Relaxed surfaces of Ti5Si2C3 (R-3m)

Miller indices refer to the conventional cell with roughly a = 3.1 Å, c = 45.7 Å. A slab's termination, or an adsorbate's site, needn't be the most stable one. Unless it was free, the lattice is the bulk crystal's, which may come from another functional.

A (01-12) slab (9 C, 6 Si and 15 Ti atoms), relaxed in RPBE:
30
Lattice="3.0845 0 0 0 15.4826 0 0 0 24.2879" pbc="T T F"
Si 0 4.389 7.637
Ti 1.542 2.265 8.152
Ti 1.542 6.337 8.612
C 0 1.024 8.723
C 0 7.479 9.439
Ti 1.542 15.211 9.598
Si 1.542 4.125 10.018
C 0 13.787 10.168
Ti 1.542 8.483 10.508
Ti 0 2.001 10.713
Ti 1.542 12.608 10.932
Ti 0 6.046 11.166
C 1.542 0.767 11.438
Si 0 10.44 11.547
C 1.542 7.127 12.144
Ti 0 14.868 12.144
Si 0 3.813 12.741
C 1.542 13.486 12.85
Ti 0 8.207 13.122
Ti 1.542 1.646 13.356
Ti 0 12.252 13.575
Ti 1.542 5.77 13.78
C 0 0.467 14.12
Si 1.542 10.129 14.27
Ti 1.542 14.525 14.69
C 0 6.775 14.849
C 0 13.229 15.565
Ti 1.542 7.916 15.676
Ti 1.542 11.989 16.136
Si 0 9.865 16.651

A (01-12) slab with O added as an adsorbate (18 C, 1 O, 12 Si and 30 Ti atoms), relaxed in RPBE with the first 40 atoms held:
61
Lattice="6.1691 0 0 0 15.4826 0 0 0 24.2879" pbc="T T F"
Si 0 4.389 6.387
Si 3.085 4.389 6.387
Ti 1.542 2.265 6.902
Ti 4.627 2.265 6.902
Ti 1.542 6.337 7.362
Ti 4.627 6.337 7.362
C 0 1.024 7.473
C 3.085 1.024 7.473
C 0 7.479 8.189
C 3.085 7.479 8.189
Ti 1.542 15.211 8.348
Ti 4.627 15.211 8.348
Si 1.542 4.125 8.768
Si 4.627 4.125 8.768
C 0 13.787 8.918
C 3.085 13.787 8.918
Ti 1.542 8.483 9.258
Ti 4.627 8.483 9.258
Ti 0 2.001 9.463
Ti 3.085 2.001 9.463
Ti 1.542 12.608 9.682
Ti 4.627 12.608 9.682
Ti 0 6.046 9.916
Ti 3.085 6.046 9.916
C 1.542 0.767 10.188
C 4.627 0.767 10.188
Si 0 10.44 10.297
Si 3.085 10.44 10.297
C 1.542 7.127 10.894
C 4.627 7.127 10.894
Ti 0 14.868 10.894
Ti 3.085 14.868 10.894
Si 0 3.813 11.491
Si 3.085 3.813 11.491
C 1.542 13.486 11.6
C 4.627 13.486 11.6
Ti 0 8.207 11.872
Ti 3.085 8.207 11.872
Ti 1.542 1.646 12.106
Ti 4.627 1.646 12.106
Ti 3.085 12.235 12.338
Ti 0 12.261 12.328
Ti 1.553 5.766 12.523
Ti 4.616 5.766 12.523
C 0 0.472 12.87
C 3.085 0.471 12.865
Si 1.477 10.116 13.008
Si 4.692 10.116 13.008
Ti 1.543 14.534 13.438
Ti 4.626 14.534 13.438
C 0 6.755 13.53
C 3.084 6.759 13.619
C 0 13.243 14.309
C 3.085 13.265 14.335
Ti 1.49 7.882 14.447
Ti 4.679 7.882 14.447
Ti 1.556 12.013 14.868
Ti 4.613 12.013 14.868
Si 3.084 9.9 15.274
Si 0 10.047 15.537
O 0 8.398 15.874

A (01-12) slab with O added as an adsorbate (18 C, 1 O, 12 Si and 30 Ti atoms), relaxed in RPBE with the first 40 atoms held:
61
Lattice="6.1691 0 0 0 15.4826 0 0 0 24.2879" pbc="T T F"
Si 0 4.389 6.387
Si 3.085 4.389 6.387
Ti 1.542 2.265 6.902
Ti 4.627 2.265 6.902
Ti 1.542 6.337 7.362
Ti 4.627 6.337 7.362
C 0 1.024 7.473
C 3.085 1.024 7.473
C 0 7.479 8.189
C 3.085 7.479 8.189
Ti 1.542 15.211 8.348
Ti 4.627 15.211 8.348
Si 1.542 4.125 8.768
Si 4.627 4.125 8.768
C 0 13.787 8.918
C 3.085 13.787 8.918
Ti 1.542 8.483 9.258
Ti 4.627 8.483 9.258
Ti 0 2.001 9.463
Ti 3.085 2.001 9.463
Ti 1.542 12.608 9.682
Ti 4.627 12.608 9.682
Ti 0 6.046 9.916
Ti 3.085 6.046 9.916
C 1.542 0.767 10.188
C 4.627 0.767 10.188
Si 0 10.44 10.297
Si 3.085 10.44 10.297
C 1.542 7.127 10.894
C 4.627 7.127 10.894
Ti 0 14.868 10.894
Ti 3.085 14.868 10.894
Si 0 3.813 11.491
Si 3.085 3.813 11.491
C 1.542 13.486 11.6
C 4.627 13.486 11.6
Ti 0 8.207 11.872
Ti 3.085 8.207 11.872
Ti 1.542 1.646 12.106
Ti 4.627 1.646 12.106
Ti 0 12.257 12.336
Ti 3.085 12.239 12.359
Ti 1.54 5.752 12.52
Ti 4.629 5.752 12.52
C 0 0.477 12.867
C 3.085 0.474 12.86
Si 1.475 10.146 13.018
Si 4.694 10.146 13.018
Ti 1.551 14.533 13.437
Ti 4.618 14.533 13.437
C 0 6.747 13.586
C 3.085 6.732 13.595
C 0 13.274 14.251
Ti 1.555 7.877 14.395
Ti 4.614 7.877 14.395
C 3.085 13.264 14.363
Ti 1.491 12.039 14.928
Ti 4.678 12.039 14.928
Si 3.085 9.871 15.215
Si 0 9.703 15.382
O 0 11.18 16.194

A (01-12) slab (18 C, 12 Si and 30 Ti atoms), relaxed in RPBE with the first 40 atoms held:
60
Lattice="6.1691 0 0 0 15.4826 0 0 0 24.2879" pbc="T T F"
Si 0 4.389 6.387
Si 3.085 4.389 6.387
Ti 1.542 2.265 6.902
Ti 4.627 2.265 6.902
Ti 1.542 6.337 7.362
Ti 4.627 6.337 7.362
C 0 1.024 7.473
C 3.085 1.024 7.473
C 0 7.479 8.189
C 3.085 7.479 8.189
Ti 1.542 15.211 8.348
Ti 4.627 15.211 8.348
Si 1.542 4.125 8.768
Si 4.627 4.125 8.768
C 0 13.787 8.918
C 3.085 13.787 8.918
Ti 1.542 8.483 9.258
Ti 4.627 8.483 9.258
Ti 0 2.001 9.463
Ti 3.085 2.001 9.463
Ti 1.542 12.608 9.682
Ti 4.627 12.608 9.682
Ti 0 6.046 9.916
Ti 3.085 6.046 9.916
C 1.542 0.767 10.188
C 4.627 0.767 10.188
Si 0 10.44 10.297
Si 3.085 10.44 10.297
C 1.542 7.127 10.894
C 4.627 7.127 10.894
Ti 0 14.868 10.894
Ti 3.085 14.868 10.894
Si 0 3.813 11.491
Si 3.085 3.813 11.491
C 1.542 13.486 11.6
C 4.627 13.486 11.6
Ti 0 8.207 11.872
Ti 3.085 8.207 11.872
Ti 1.542 1.646 12.106
Ti 4.627 1.646 12.106
Ti 0 12.253 12.327
Ti 3.085 12.251 12.326
Ti 1.542 5.773 12.532
Ti 4.627 5.773 12.532
C 0 0.466 12.87
C 3.085 0.467 12.87
Si 1.536 10.128 13.021
Si 4.633 10.128 13.021
Ti 1.542 14.523 13.442
Ti 4.627 14.523 13.442
C 0 6.778 13.601
C 3.084 6.778 13.601
C 0 13.226 14.315
C 3.085 13.225 14.318
Ti 1.542 7.916 14.428
Ti 4.627 7.916 14.428
Ti 1.543 11.984 14.887
Ti 4.626 11.984 14.887
Si 0 9.861 15.43
Si 3.084 9.86 15.42
